La2Pt2Pd2P3 (I-4m2)

La2Pt2Pd2P3 was built from Ca2Pt2Pd2P3 (I-4m2; itself a constructed crystal) by replacing Ca by La.

How was it computed?
We optimised the atoms and lattice with plane-wave r2SCAN in our DFT code, keeping the symmetry. For comparison we relaxed it with PBEsol (our DFT code) and the machine-learned potential PET-MAD-S 1.6.

Computing times, on virtual CPUs of a shared AMD EPYC server
Method | k-points | One run
r2SCAN (our DFT code) | 8×8×8 | 1.9 min on 1 CPU
r2SCAN (VASP) | 8×8×8 | not given
PBEsol (our DFT code) | 8×8×8 | 79 s on 1 CPU
r2SCAN+SOC (our DFT code) | 8×8×8 | 2.2 min on 2 CPUs
TASK (VASP) | 8×8×8 | not given
HSE06 (our DFT code) | 8×8×8 | 1.7 min on 12 CPUs
HSE12s (our DFT code) | 8×8×8 | 75 s on 12 CPUs
PET-MAD-S 1.6 | n/a | under 1 s on 1 CPU
One run is the wall time to compute the 9-atom cell from scratch, at fixed geometry with those k-points, plus any analysis of its bands, orbitals and charges, which differs between methods.

The formation energy's elemental references include orthorhombic P. The density of states is a broadened average over interpolated bands, and can be 20% or more from the value at the Fermi level itself.

What does the calculation predict?
Formation energy (eV/atom): r2SCAN gives −1.275, PBEsol gives −1.205, PET-MAD-S 1.6 gives −1.233
Volume per atom (Å³): r2SCAN gives 18.89, PBEsol gives 18.35, PET-MAD-S 1.6 gives 18.91
Bulk modulus (GPa): PET-MAD-S 1.6 gives 123
Density of states at E_F (states/eV per atom): r2SCAN gives 0.22, PBEsol gives 0.24

It has no band gap in r2SCAN. It has none in HSE06 or HSE12s either.

What is known of its stability?
At 0 K, PET-MAD-S 1.6 finds no imaginary vibration in a supercell of 36 atoms.

Where are the atoms?
data_La2Pt2Pd2P3
_symmetry_space_group_name_H-M 'I-4m2'
_symmetry_Int_Tables_number 119
_cell_length_a 4.189
_cell_length_b 4.189
_cell_length_c 19.38
_cell_angle_alpha 90
_cell_angle_beta 90
_cell_angle_gamma 90
loop_
_atom_site_label
_atom_site_fract_x
_atom_site_fract_y
_atom_site_fract_z
P1 0 0.5 0.25
P2 0 0 0.4277
La1 0 0 0.1294
Pd1 0.5 0 0.0002
Pt1 0 0 0.304